Relaxed structures: AlSnN2Br

The outermost plane of Br on both faces of a (100) film of AlSnN2Br was replaced by Cl or I. The film has 20 atoms in its cell. They relaxed, at the in-plane lattice that an earlier step gave it.

A (100) film of AlSnN2Br, about 7 Å thick (on the ordered crystal's own axes), relaxed in PBEsol (VASP):
20
Lattice="3.6959 0 0 0 11.3349 0 0 0 18.5439" pbc="T T F"
Br 1.848 5.878 6.101
N 1.848 9.507 6.284
N 1.848 1.709 6.391
Al 1.848 11.316 6.648
Sn 0 8.723 6.984
Al 0 5.686 7.835
Sn 1.848 2.802 8.063
N 0 3.887 8.177
Br 0 11.092 8.448
N 0 7.41 8.52
N 1.848 1.743 10.024
Br 1.848 5.425 10.096
N 1.848 9.554 10.367
Sn 0 8.469 10.481
Al 1.848 0.018 10.709
Sn 1.848 3.055 11.56
Al 0 5.648 11.895
N 0 7.377 12.153
N 0 3.839 12.26
Br 0 0.21 12.443

A (100) film of AlSnN2Br, about 7 Å thick (on the ordered crystal's own axes), with Cl for the outermost Br, relaxed in PBEsol (VASP):
20
Lattice="3.6959 0 0 0 11.3349 0 0 0 19.3446" pbc="T T F"
Cl 1.848 5.856 6.725
N 1.848 9.503 6.691
N 1.848 1.708 6.785
Al 1.848 11.315 7.043
Sn 0 8.741 7.409
Al 0 5.684 8.229
Sn 1.848 2.805 8.455
N 0 3.885 8.571
Br 0 11.103 8.85
N 0 7.408 8.921
N 1.848 1.741 10.424
Br 1.848 5.436 10.495
N 1.848 9.553 10.774
Sn 0 8.473 10.89
Al 1.848 0.016 11.116
Sn 1.848 3.073 11.936
Al 0 5.648 12.302
Cl 0 0.189 12.619
N 0 7.376 12.559
N 0 3.836 12.654

A (100) film of AlSnN2Br, about 7 Å thick (on the ordered crystal's own axes), with I for the outermost Br, relaxed in PBEsol (VASP):
20
Lattice="3.6959 0 0 0 11.3349 0 0 0 19.3446" pbc="T T F"
I 1.848 5.884 6.216
N 1.848 9.522 6.674
N 1.848 1.72 6.803
Al 1.848 11.326 7.06
Sn 0 8.696 7.334
Al 0 5.684 8.249
Sn 1.848 2.798 8.484
N 0 3.887 8.591
Br 0 11.077 8.843
N 0 7.416 8.907
N 1.848 1.748 10.438
Br 1.848 5.409 10.501
N 1.848 9.554 10.754
Sn 0 8.465 10.861
Al 1.848 0.017 11.095
Sn 1.848 3.029 12.011
Al 0 5.658 12.284
N 0 7.387 12.542
N 0 3.855 12.67
I 0 0.216 13.129
